Relaxed crystal structures

Cu11Sb3 (Amm2), relaxed in r2SCAN:
{"group": "Amm2", "cell": {"a": 4.24, "b": 19.103, "c": 4.833}, "sites": [["Cu", "2a", 0, 0, 0], ["Cu", "4d", 0, 0.0738, 0.4439], ["Cu", "4d", 0, 0.2137, 0.4561], ["Cu", "4e", 0.5, 0.0729, 0.1441], ["Cu", "4e", 0.5, 0.1473, 0.594], ["Cu", "4e", 0.5, 0.2206, 0.1479], ["Sb", "2b", 0.5, 0, 0.6304], ["Sb", "4d", 0, 0.1467, 0.955]]}

Ce3Cu3Sb4 (I-43d), relaxed in r2SCAN:
{"group": "I-43d", "cell": {"a": 9.808}, "sites": [["Ce", "12a", 0.375, 0, 0.25], ["Cu", "12b", 0.875, 0, 0.25], ["Sb", "16c", 0.078, 0.078, 0.078]]}
